Relaxed crystal structures

CaIrIn (Pnma), relaxed in r2SCAN:
{"group": "Pnma", "cell": {"a": 7.295, "b": 4.342, "c": 8.253}, "sites": [["Ca", "4c", 0.0242, 0.25, 0.1759], ["Ir", "4c", 0.2766, 0.25, 0.8793], ["In", "4c", 0.1517, 0.25, 0.5687]]}
